Relaxed structures: Pnma Pt3Ge2(001) on Fm-3m PbS(111)

1 cell of Pt3Ge2(001) on 6 of PbS(111), with [010] along [1-21]; the film is strained by +2.7% and −3.8% in the plane and +1.4% along its normal. The learned potential PET-MAD placed the film on the substrate, for up to three pairs of terminations. DFT then relaxed up to 6 Å on each side of the interface, with the rest of the substrate held and the rest of the film rigid, and the same atoms of each slab alone.

The interface (32 Ge, 42 Pb, 48 Pt and 42 S atoms), relaxed in r2SCAN+rVV10:
164
Lattice="0 7.2804 0 -12.6099 0 0 0 0 53.76" pbc="T T F"
Pb -10.504 6.238 7.255
Pb -6.301 6.238 7.255
Pb -2.098 6.238 7.255
S -12.608 5.035 8.567
S -8.405 5.035 8.567
S -4.202 5.035 8.567
S -10.513 1.086 8.774
S -6.309 1.086 8.774
S -2.106 1.086 8.774
Pb -8.41 0.047 10.407
Pb -4.207 0.047 10.407
Pb -0.003 0.047 10.407
Pb -10.504 3.638 10.413
Pb -6.3 3.638 10.413
Pb -2.097 3.638 10.413
S -8.405 2.513 12.081
S -4.202 2.513 12.081
S 0.001 2.513 12.081
S -10.509 5.988 12.176
S -6.306 5.988 12.176
S -2.103 5.988 12.176
Pb -10.508 1.213 13.86
Pb -6.305 1.213 13.86
Pb -2.102 1.213 13.86
Pb -8.407 4.854 13.86
Pb -4.203 4.854 13.86
Pb 0 4.854 13.86
S -8.407 0 15.575
S -4.203 0 15.575
S 0 0 15.575
S -10.508 3.64 15.575
S -6.305 3.64 15.575
S -2.102 3.64 15.575
Pb -8.407 2.427 17.291
Pb -4.203 2.427 17.291
Pb 0 2.427 17.291
Pb -10.508 6.067 17.291
Pb -6.305 6.067 17.291
Pb -2.102 6.067 17.291
S -10.508 1.213 19.008
S -6.305 1.213 19.008
S -2.102 1.213 19.008
S -8.407 4.854 19.008
S -4.203 4.854 19.008
S 0 4.854 19.008
Pb -8.407 0 20.723
Pb -4.203 0 20.723
Pb 0 0 20.723
Pb -10.508 3.64 20.723
Pb -6.305 3.64 20.723
Pb -2.102 3.64 20.723
S -8.407 2.427 22.439
S -4.203 2.427 22.439
S 0 2.427 22.439
S -10.508 6.067 22.439
S -6.305 6.067 22.439
S -2.102 6.067 22.439
Pb -10.508 1.213 24.155
Pb -6.305 1.213 24.155
Pb -2.102 1.213 24.155
Pb -8.407 4.854 24.155
Pb -4.203 4.854 24.155
Pb 0 4.854 24.155
S -8.429 7.277 25.707
S -0.011 7.217 25.767
S -6.296 3.841 25.911
S -4.139 7.275 25.855
S -10.329 3.536 25.961
S -2.296 3.577 26.012
Pb -2.126 6.111 27.449
Pb -6.415 6.117 27.478
Pb -12.422 2.403 27.666
Pb -8.421 2.418 27.726
Pb -4.362 2.624 27.747
Pb -10.459 6.064 27.692
S -4.311 5.095 29.055
S -10.459 1.195 29.214
S -2.106 1.222 29.204
S -8.414 4.811 29.161
S -12.187 4.634 29.394
Pb -2.06 4.036 30.616
S -6.053 2.33 30.743
Pb -10.302 3.251 31.004
Pb -6.206 5.029 31.14
Ge -1.982 0.61 31.332
Ge -4.971 2.329 32.715
Pt -1.601 5.903 32.708
Ge -8.282 0.684 32.792
Pt -12.57 0.911 32.82
Pt -12.528 3.693 32.882
Ge -11.614 5.959 32.878
Pt -3.919 0.089 32.958
Pt -2.358 2.375 33.007
Pt -3.975 4.603 33.022
Pt -10.255 0.098 34.417
Pt -6.274 0.938 34.38
Pt -7.868 5.973 34.4
Ge -11.236 2.346 34.488
Pt -6.295 3.701 34.482
Pt -10.236 4.613 34.523
Ge -5.307 5.965 34.547
Ge -1.888 0.371 34.58
Ge -1.875 4.314 34.607
Pt -8.642 2.333 34.659
Pt -2.338 2.331 36.097
Pt -4.005 0.109 36.231
Ge -8.239 0.38 36.224
Pt -12.508 0.937 36.225
Ge -5.062 2.353 36.227
Pt -12.53 3.756 36.247
Ge -8.219 4.292 36.217
Pt -3.971 4.583 36.308
Ge -11.48 5.98 36.274
Pt -1.569 5.992 36.511
Pt -8.656 2.352 37.766
Pt -10.255 0.107 37.988
Ge -2.006 0.714 38.004
Pt -6.253 0.963 38.015
Ge -11.319 2.349 37.974
Pt -6.252 3.76 38.008
Ge -1.986 3.957 38.004
Pt -10.25 4.579 37.992
Ge -5.172 5.995 38.009
Pt -7.847 5.989 38.194
Pt -1.541 5.988 39.545
Pt -3.949 0.108 39.746
Ge -8.311 0.714 39.734
Pt -12.558 0.962 39.72
Pt -12.557 3.759 39.73
Ge -8.292 3.957 39.734
Pt -3.947 4.58 39.739
Ge -11.476 5.993 39.728
Ge -5.013 2.349 39.764
Pt -2.349 2.353 39.978
Pt -7.873 5.97 41.334
Pt -10.279 0.118 41.436
Pt -6.277 0.939 41.417
Ge -1.911 0.389 41.508
Ge -11.39 2.353 41.502
Pt -6.243 3.751 41.499
Ge -1.932 4.317 41.515
Pt -10.307 4.586 41.521
Ge -5.186 5.984 41.455
Pt -8.685 2.36 41.629
Pt -2.353 2.34 43.08
Pt -3.947 0.072 43.206
Ge -8.261 0.402 43.166
Ge -4.936 2.349 43.18
Ge -8.268 4.285 43.237
Pt -12.581 0.982 43.272
Ge -11.568 5.996 43.252
Pt -1.552 6.006 43.319
Pt -3.931 4.597 43.419
Pt -12.568 3.749 43.45
Pt -10.205 0.072 44.747
Pt -6.307 0.971 44.659
Ge -11.14 2.286 44.828
Pt -6.303 3.787 44.789
Ge -5.349 6.059 44.811
Pt -8.633 2.289 44.902
Ge -1.977 4.015 44.919
Pt -10.198 4.565 44.882
Pt -7.871 6.06 45.088
Ge -8.206 4.076 46.518

The strained slab of Pnma Pt3Ge2(001) alone (32 Ge and 48 Pt atoms), relaxed in r2SCAN+rVV10:
80
Lattice="0 7.2804 0 -12.6099 0 0 0 0 28.8" pbc="T T F"
Ge -1.876 0.644 6.711
Pt -1.56 5.946 8.225
Pt -3.86 0.114 8.406
Ge -8.284 0.66 8.368
Pt -12.569 0.918 8.417
Ge -11.607 5.931 8.431
Ge -4.794 2.402 8.467
Pt -2.276 2.362 8.48
Pt -3.859 4.636 8.497
Pt -12.589 3.709 8.55
Pt -6.245 0.94 9.876
Ge -5.275 5.968 9.95
Pt -10.229 0.11 9.975
Ge -11.188 2.36 10.016
Pt -7.842 5.974 9.98
Ge -1.888 0.394 10.052
Pt -6.237 3.706 10.074
Ge -1.919 4.299 10.096
Pt -10.231 4.631 10.082
Pt -8.614 2.342 10.219
Pt -3.989 0.103 11.712
Pt -2.334 2.342 11.667
Ge -8.181 0.393 11.764
Pt -12.515 0.934 11.756
Ge -5.03 2.345 11.792
Pt -12.529 3.737 11.796
Ge -8.198 4.3 11.77
Pt -3.974 4.604 11.817
Ge -11.486 5.978 11.815
Pt -1.578 5.986 11.977
Pt -8.64 2.357 13.298
Pt -10.24 0.112 13.52
Ge -1.99 0.719 13.536
Pt -6.238 0.968 13.547
Ge -11.304 2.354 13.506
Pt -6.237 3.765 13.54
Ge -1.971 3.962 13.536
Pt -10.235 4.584 13.524
Ge -5.157 6 13.541
Pt -7.832 5.994 13.726
Pt -1.526 5.993 15.076
Pt -3.934 0.113 15.278
Ge -8.296 0.719 15.266
Pt -12.543 0.967 15.252
Ge -4.998 2.354 15.296
Pt -12.542 3.764 15.262
Ge -8.277 3.962 15.266
Pt -3.931 4.585 15.271
Ge -11.46 5.998 15.26
Pt -2.334 2.358 15.51
Pt -6.261 0.944 16.949
Pt -7.858 5.975 16.866
Pt -10.263 0.124 16.968
Ge -1.896 0.395 17.04
Ge -11.375 2.358 17.034
Pt -6.228 3.757 17.031
Ge -1.917 4.322 17.047
Ge -5.17 5.989 16.987
Pt -10.291 4.591 17.053
Pt -8.67 2.365 17.161
Pt -2.338 2.345 18.612
Pt -3.931 0.077 18.738
Ge -8.246 0.407 18.698
Ge -4.921 2.354 18.712
Pt -12.566 0.987 18.804
Ge -8.253 4.29 18.769
Ge -11.553 6.001 18.784
Pt -1.537 6.011 18.851
Pt -12.553 3.755 18.982
Pt -3.916 4.603 18.951
Pt -6.292 0.976 20.191
Pt -10.19 0.077 20.279
Pt -6.287 3.792 20.321
Ge -5.334 6.064 20.343
Ge -11.125 2.291 20.36
Pt -8.617 2.294 20.434
Pt -10.183 4.57 20.414
Ge -1.962 4.02 20.451
Pt -7.856 6.065 20.62
Ge -8.19 4.081 22.05

The interface (32 Ge, 42 Pb, 48 Pt and 42 S atoms), relaxed in r2SCAN+rVV10:
164
Lattice="0 7.2804 0 -12.6099 0 0 0 0 53.76" pbc="T T F"
Pb -10.504 6.238 7.153
Pb -6.301 6.238 7.153
Pb -2.098 6.238 7.153
S -12.608 5.035 8.465
S -8.405 5.035 8.465
S -4.202 5.035 8.465
S -10.513 1.086 8.672
S -6.309 1.086 8.672
S -2.106 1.086 8.672
Pb -8.41 0.047 10.305
Pb -4.207 0.047 10.305
Pb -0.003 0.047 10.305
Pb -10.504 3.638 10.311
Pb -6.3 3.638 10.311
Pb -2.097 3.638 10.311
S -8.405 2.513 11.979
S -4.202 2.513 11.979
S 0.001 2.513 11.979
S -10.509 5.988 12.074
S -6.306 5.988 12.074
S -2.103 5.988 12.074
Pb -10.508 1.213 13.758
Pb -6.305 1.213 13.758
Pb -2.102 1.213 13.758
Pb -8.407 4.854 13.758
Pb -4.203 4.854 13.758
Pb 0 4.854 13.758
S -8.407 0 15.474
S -4.203 0 15.474
S 0 0 15.474
S -10.508 3.64 15.474
S -6.305 3.64 15.474
S -2.102 3.64 15.474
Pb -8.407 2.427 17.19
Pb -4.203 2.427 17.19
Pb 0 2.427 17.19
Pb -10.508 6.067 17.19
Pb -6.305 6.067 17.19
Pb -2.102 6.067 17.19
S -10.508 1.213 18.906
S -6.305 1.213 18.906
S -2.102 1.213 18.906
S -8.407 4.854 18.906
S -4.203 4.854 18.906
S 0 4.854 18.906
Pb -8.407 0 20.622
Pb -4.203 0 20.622
Pb 0 0 20.622
Pb -10.508 3.64 20.622
Pb -6.305 3.64 20.622
Pb -2.102 3.64 20.622
S -8.407 2.427 22.337
S -4.203 2.427 22.337
S 0 2.427 22.337
S -10.508 6.067 22.337
S -6.305 6.067 22.337
S -2.102 6.067 22.337
Pb -10.508 1.213 24.053
Pb -6.305 1.213 24.053
Pb -2.102 1.213 24.053
Pb -8.407 4.854 24.053
Pb -4.203 4.854 24.053
Pb 0 4.854 24.053
S -2.074 3.623 25.705
S -10.499 3.673 25.707
S -4.171 7.275 25.691
S -8.458 0.027 25.836
S -6.408 3.655 25.802
S -12.559 7.232 25.824
Pb -10.476 5.979 27.366
Pb -0.102 2.241 27.52
Pb -4.236 2.438 27.492
Pb -8.233 2.47 27.491
Pb -2.231 6.048 27.518
Pb -6.229 6.256 27.631
S -2.131 1.125 28.998
S -6.282 1.443 29.221
S -4.304 4.863 29.168
S -8.089 5.022 29.244
S -0.232 4.777 29.296
S -10.895 0.776 29.413
Pb -10.072 3.508 30.375
Pb -2.56 3.195 30.713
Pb -6.369 3.648 30.842
Ge -11.963 0.982 31.345
Ge -12.518 5.046 31.508
Pt -12.266 2.966 32.72
Ge -9.022 2.98 32.946
Pt -10.433 5.12 33.033
Ge -2.953 6.751 32.995
Pt -2.033 1.709 33.104
Pt -0.276 6.811 33.09
Pt -1.899 4.564 33.163
Pt -10.427 0.934 33.271
Pt -4.296 0.796 34.626
Pt -5.841 3.06 34.605
Ge -3.318 3.07 34.637
Pt -4.271 5.335 34.601
Ge -9.114 6.634 34.562
Ge -12.35 4.653 34.662
Ge -12.49 1.461 34.758
Pt -8.144 1.634 34.849
Pt -8.172 4.394 34.788
Pt -6.587 6.66 34.856
Pt -0.326 6.638 36.123
Pt -10.495 5.309 36.342
Pt -10.549 0.799 36.4
Ge -6.112 1.343 36.36
Pt -1.945 1.623 36.439
Pt -1.987 4.409 36.4
Ge -6.129 4.742 36.366
Ge -3.033 6.677 36.376
Ge -9.518 3.039 36.454
Pt -12.158 3.069 36.68
Pt -6.654 6.692 37.912
Pt -8.248 1.639 38.138
Pt -8.254 4.447 38.135
Ge -9.317 6.689 38.12
Pt -4.25 0.82 38.154
Ge -12.594 1.016 38.151
Ge -3.17 3.055 38.156
Ge -0.004 5.054 38.151
Pt -4.252 5.303 38.161
Pt -5.845 3.049 38.341
Pt -12.149 3.048 39.691
Pt -10.555 0.819 39.876
Ge -6.29 1.016 39.88
Pt -1.945 1.639 39.886
Ge -9.474 3.053 39.874
Pt -1.948 4.448 39.893
Ge -6.309 5.054 39.881
Pt -10.556 5.302 39.866
Ge -3.011 6.689 39.91
Pt -0.347 6.693 40.125
Pt -5.835 3.042 41.397
Pt -4.244 0.79 41.623
Pt -8.288 1.654 41.62
Ge -3.164 3.04 41.62
Pt -8.29 4.44 41.621
Pt -4.247 5.29 41.614
Ge -12.504 1.347 41.701
Ge -12.512 4.748 41.694
Ge -9.397 6.69 41.658
Pt -6.703 6.685 41.776
Pt -0.312 6.684 43.206
Ge -6.236 1.399 43.276
Ge -6.23 4.691 43.274
Pt -1.917 1.673 43.382
Pt -12.16 3.049 43.399
Ge -9.597 3.047 43.439
Pt -1.922 4.415 43.381
Ge -2.875 6.684 43.387
Pt -10.575 0.779 43.463
Pt -10.575 5.314 43.462
Pt -6.717 6.686 44.814
Pt -4.302 0.825 44.863
Pt -8.184 4.429 44.947
Pt -4.303 5.265 44.872
Pt -8.184 1.665 44.954
Ge -3.215 3.043 45.071
Ge -9.257 6.688 45.094
Pt -5.839 3.046 45.263
Ge -6.177 1.021 46.632
Ge -6.177 5.07 46.634

The strained slab of Pnma Pt3Ge2(001) alone (32 Ge and 48 Pt atoms), relaxed in r2SCAN+rVV10:
80
Lattice="0 7.2804 0 -12.6099 0 0 0 0 28.8" pbc="T T F"
Ge -12.399 0.902 6.72
Ge -12.41 5.154 6.721
Pt -12.218 3.028 8.041
Pt -10.552 0.842 8.458
Pt -1.879 1.65 8.458
Ge -9.513 3.029 8.487
Pt -1.877 4.41 8.461
Pt -10.551 5.215 8.451
Ge -2.876 6.669 8.484
Pt -0.348 6.669 8.702
Ge -3.36 3.029 9.894
Pt -4.283 0.762 10.015
Pt -5.886 3.03 10.011
Pt -4.283 5.297 10.018
Ge -9.175 6.667 9.972
Ge -12.49 1.399 10.1
Pt -8.219 1.65 10.124
Pt -8.22 4.408 10.126
Ge -12.478 4.661 10.101
Pt -6.619 6.67 10.237
Ge -6.174 1.331 11.734
Pt -2 1.658 11.745
Pt -2 4.405 11.743
Ge -6.173 4.732 11.736
Pt -0.36 6.668 11.655
Pt -10.532 0.78 11.769
Ge -9.507 3.026 11.838
Pt -10.534 5.273 11.78
Ge -3.042 6.673 11.785
Pt -12.196 3.026 11.985
Pt -6.647 6.677 13.299
Pt -4.243 0.804 13.541
Ge -12.588 1.001 13.538
Pt -8.242 1.623 13.525
Ge -3.163 3.039 13.543
Pt -8.247 4.432 13.522
Ge -12.607 5.038 13.538
Pt -4.245 5.288 13.548
Ge -9.311 6.673 13.507
Pt -5.839 3.033 13.728
Pt -12.143 3.032 15.078
Pt -10.549 0.803 15.263
Ge -6.284 1.001 15.267
Pt -1.938 1.624 15.273
Ge -9.467 3.037 15.261
Pt -1.941 4.433 15.28
Ge -6.303 5.038 15.268
Pt -10.55 5.287 15.253
Ge -3.005 6.673 15.297
Pt -0.341 6.678 15.512
Pt -5.828 3.026 16.784
Pt -4.237 0.775 17.01
Pt -8.281 1.639 17.007
Ge -3.157 3.025 17.007
Pt -8.284 4.425 17.008
Pt -4.24 5.275 17.001
Ge -9.39 6.674 17.046
Ge -12.498 1.331 17.088
Ge -12.505 4.732 17.081
Pt -6.696 6.67 17.163
Pt -0.306 6.669 18.593
Ge -6.229 1.383 18.663
Ge -6.224 4.675 18.661
Pt -10.568 0.763 18.85
Pt -1.911 1.657 18.769
Pt -12.153 3.034 18.786
Ge -9.59 3.031 18.826
Pt -1.915 4.4 18.768
Pt -10.569 5.299 18.849
Ge -2.868 6.669 18.774
Pt -6.71 6.67 20.201
Pt -4.296 0.81 20.25
Pt -8.177 1.65 20.341
Pt -8.177 4.414 20.334
Pt -4.297 5.25 20.259
Ge -3.208 3.028 20.458
Ge -9.25 6.672 20.481
Pt -5.832 3.03 20.65
Ge -6.17 1.006 22.019
Ge -6.171 5.054 22.021

The interface (32 Ge, 42 Pb, 48 Pt and 42 S atoms), relaxed in r2SCAN+rVV10:
164
Lattice="0 7.2804 0 -12.6099 0 0 0 0 53.76" pbc="T T F"
Pb -10.504 6.238 7.038
Pb -6.301 6.238 7.038
Pb -2.098 6.238 7.038
S -12.608 5.035 8.35
S -8.405 5.035 8.35
S -4.202 5.035 8.35
S -10.513 1.086 8.557
S -6.309 1.086 8.557
S -2.106 1.086 8.557
Pb -8.41 0.047 10.19
Pb -4.207 0.047 10.19
Pb -0.003 0.047 10.19
Pb -10.504 3.638 10.196
Pb -6.3 3.638 10.196
Pb -2.097 3.638 10.196
S -8.405 2.513 11.863
S -4.202 2.513 11.863
S 0.001 2.513 11.863
S -10.509 5.988 11.959
S -6.306 5.988 11.959
S -2.103 5.988 11.959
Pb -10.508 1.213 13.642
Pb -6.305 1.213 13.642
Pb -2.102 1.213 13.642
Pb -8.407 4.854 13.642
Pb -4.203 4.854 13.642
Pb 0 4.854 13.642
S -8.407 0 15.358
S -4.203 0 15.358
S 0 0 15.358
S -10.508 3.64 15.358
S -6.305 3.64 15.358
S -2.102 3.64 15.358
Pb -8.407 2.427 17.074
Pb -4.203 2.427 17.074
Pb 0 2.427 17.074
Pb -10.508 6.067 17.074
Pb -6.305 6.067 17.074
Pb -2.102 6.067 17.074
S -10.508 1.213 18.79
S -6.305 1.213 18.79
S -2.102 1.213 18.79
S -8.407 4.854 18.79
S -4.203 4.854 18.79
S 0 4.854 18.79
Pb -8.407 0 20.506
Pb -4.203 0 20.506
Pb 0 0 20.506
Pb -10.508 3.64 20.506
Pb -6.305 3.64 20.506
Pb -2.102 3.64 20.506
S -8.407 2.427 22.222
S -4.203 2.427 22.222
S 0 2.427 22.222
S -10.508 6.067 22.222
S -6.305 6.067 22.222
S -2.102 6.067 22.222
Pb -10.508 1.213 23.938
Pb -6.305 1.213 23.938
Pb -2.102 1.213 23.938
Pb -8.407 4.854 23.938
Pb -4.203 4.854 23.938
Pb 0 4.854 23.938
S -6.336 3.637 25.603
S -10.512 3.688 25.609
S -4.249 7.277 25.579
S -12.557 0.009 25.708
S -2.005 3.654 25.683
S -8.449 7.261 25.729
Pb -10.551 5.994 27.254
Pb -8.298 2.258 27.428
Pb -4.182 2.444 27.39
Pb -0.164 2.472 27.376
Pb -6.179 6.067 27.416
Pb -2.192 6.259 27.495
S -6.269 1.152 28.921
S -2.117 1.442 29.112
S -4.105 4.86 29.06
S -0.311 4.987 29.06
S -8.173 4.824 29.242
S -10.124 0.821 29.326
Pb -10.934 3.557 30.315
Pb -5.909 3.256 30.624
Pb -2.042 3.653 30.696
Ge -9.091 1.072 31.273
Ge -8.522 5.16 31.448
Pt -8.759 3.071 32.644
Ge -12.108 3.097 32.846
Pt -10.634 5.199 32.953
Ge -5.514 6.859 32.985
Pt -6.394 1.82 33.057
Pt -6.543 4.669 33.121
Pt -8.184 6.92 33.05
Pt -10.643 1.091 33.18
Ge -11.908 6.752 34.473
Pt -4.163 0.904 34.625
Ge -5.105 3.181 34.594
Ge -8.743 4.771 34.592
Pt -4.181 5.448 34.59
Pt -1.851 6.783 34.57
Ge -8.612 1.574 34.696
Pt -0.278 4.518 34.715
Pt -0.3 1.754 34.789
Pt -2.607 3.171 34.836
Pt -8.145 6.759 36.066
Ge -2.256 1.181 36.33
Pt -6.508 4.523 36.305
Ge -2.233 5.137 36.325
Pt -10.588 5.439 36.319
Ge -5.475 6.796 36.315
Pt -10.545 0.913 36.352
Pt -6.542 1.749 36.357
Ge -11.578 3.167 36.409
Pt -8.938 3.188 36.613
Pt -2.655 3.172 37.895
Pt -4.248 0.95 38.075
Ge -8.509 1.141 38.082
Pt -0.249 1.767 38.091
Ge -5.329 3.183 38.075
Pt -0.25 4.577 38.096
Ge -8.496 5.176 38.082
Pt -4.252 5.432 38.07
Ge -11.79 6.815 38.111
Pt -1.847 6.815 38.323
Pt -8.937 3.166 39.603
Pt -10.532 0.939 39.829
Ge -2.268 1.561 39.841
Pt -6.534 1.758 39.845
Ge -11.601 3.169 39.811
Ge -2.287 4.804 39.841
Pt -10.537 5.411 39.825
Ge -5.454 6.803 39.846
Pt -6.535 4.555 39.852
Pt -8.129 6.809 40.031
Pt -1.812 6.814 41.368
Pt -0.223 4.564 41.545
Pt -4.26 0.915 41.603
Ge -8.592 1.483 41.621
Pt -0.219 1.786 41.551
Ge -5.314 3.164 41.57
Ge -8.612 4.856 41.62
Pt -4.262 5.421 41.602
Ge -11.739 6.813 41.58
Pt -2.67 3.171 41.731
Pt -8.202 6.81 43.114
Ge -2.198 1.172 43.244
Ge -2.195 5.171 43.242
Pt -6.591 1.784 43.292
Pt -6.595 4.557 43.286
Pt -10.542 0.902 43.375
Ge -11.53 3.172 43.357
Pt -8.961 3.169 43.352
Pt -10.543 5.441 43.377
Ge -5.632 6.81 43.384
Pt -2.693 3.171 44.739
Pt -4.215 0.94 44.901
Pt -0.302 1.751 44.865
Ge -5.263 3.172 44.852
Pt -0.303 4.595 44.871
Pt -4.215 5.402 44.895
Ge -11.838 6.815 45.07
Pt -1.851 6.813 45.243
Ge -2.235 1.557 46.605
Ge -2.236 4.788 46.604

The strained slab of Pnma Pt3Ge2(001) alone (32 Ge and 48 Pt atoms), relaxed in r2SCAN+rVV10:
80
Lattice="0 7.2804 0 -12.6099 0 0 0 0 28.8" pbc="T T F"
Ge -8.645 1.113 6.734
Ge -8.645 5.414 6.733
Pt -8.86 3.264 8.026
Pt -10.541 1.078 8.414
Ge -11.592 3.263 8.417
Pt -10.543 5.449 8.412
Pt -6.604 1.883 8.488
Pt -6.605 4.644 8.489
Ge -5.608 6.903 8.556
Pt -8.134 6.903 8.747
Ge -5.087 3.265 9.901
Ge -11.882 6.904 9.953
Pt -1.844 6.905 10.021
Pt -4.191 1 10.079
Ge -8.657 1.646 10.098
Pt -0.255 1.889 10.086
Pt -0.255 4.641 10.081
Ge -8.667 4.881 10.099
Pt -4.191 5.531 10.087
Pt -2.59 3.265 10.272
Pt -6.504 1.895 11.724
Pt -6.502 4.636 11.719
Pt -8.126 6.902 11.655
Pt -10.578 1.014 11.787
Ge -2.198 1.306 11.754
Ge -11.619 3.265 11.829
Ge -2.185 5.223 11.754
Pt -10.577 5.511 11.797
Ge -5.483 6.911 11.796
Pt -8.905 3.261 11.995
Pt -2.658 3.266 13.338
Pt -4.251 1.044 13.518
Ge -8.512 1.235 13.526
Pt -0.253 1.861 13.534
Ge -5.332 3.277 13.519
Pt -0.254 4.671 13.54
Ge -8.5 5.271 13.526
Pt -4.256 5.527 13.513
Ge -11.794 6.909 13.555
Pt -1.851 6.909 13.766
Pt -8.941 3.26 15.046
Pt -10.535 1.033 15.272
Ge -2.272 1.655 15.284
Pt -6.537 1.852 15.288
Ge -11.605 3.263 15.254
Pt -6.539 4.649 15.295
Ge -2.291 4.899 15.285
Pt -10.541 5.505 15.268
Ge -5.457 6.898 15.289
Pt -8.133 6.903 15.475
Pt -1.815 6.908 16.811
Pt -4.263 1.009 17.046
Pt -0.222 1.88 16.994
Ge -5.318 3.258 17.013
Pt -0.226 4.658 16.989
Pt -4.265 5.515 17.045
Ge -11.742 6.907 17.023
Ge -8.596 1.577 17.064
Ge -8.616 4.95 17.064
Pt -2.673 3.265 17.175
Pt -8.206 6.904 18.557
Ge -2.201 1.266 18.687
Pt -6.594 1.879 18.736
Pt -6.598 4.652 18.73
Ge -2.198 5.266 18.686
Pt -10.545 0.996 18.818
Ge -11.534 3.266 18.8
Pt -8.965 3.264 18.796
Pt -10.546 5.535 18.82
Ge -5.636 6.904 18.827
Pt -2.697 3.265 20.182
Pt -4.219 1.034 20.344
Pt -0.305 1.845 20.308
Ge -5.267 3.266 20.296
Pt -0.307 4.689 20.315
Pt -4.218 5.496 20.338
Ge -11.841 6.909 20.513
Pt -1.854 6.907 20.686
Ge -2.238 1.651 22.048
Ge -2.239 4.882 22.047
